Relaxed structures from a DFT study of these cases:
- solid MoF6; molecular crystal, 4 formula units per primitive cell
- gaseous MoF6; 4 formula units per primitive cell

They can include metastable forms, forms that only their symmetry keeps from distorting, and reference structures, such as a clean host or a free molecule. Many lattices were held, and may come from another functional.

The crystal (MoF6), relaxed in rev-vdW-DF2 with the lattice free:
{"group": "Pnma", "cell": {"a": 9.487, "b": 8.655, "c": 4.997}, "sites": [["F", "4c", 0.012, 0.75, 0.7145], ["F", "4c", 0.2467, 0.75, 0.1238], ["F", "8d", 0.0195, 0.5994, 0.2613], ["F", "8d", 0.2394, 0.5991, 0.5768], ["Mo", "4c", 0.1295, 0.75, 0.4197]]}
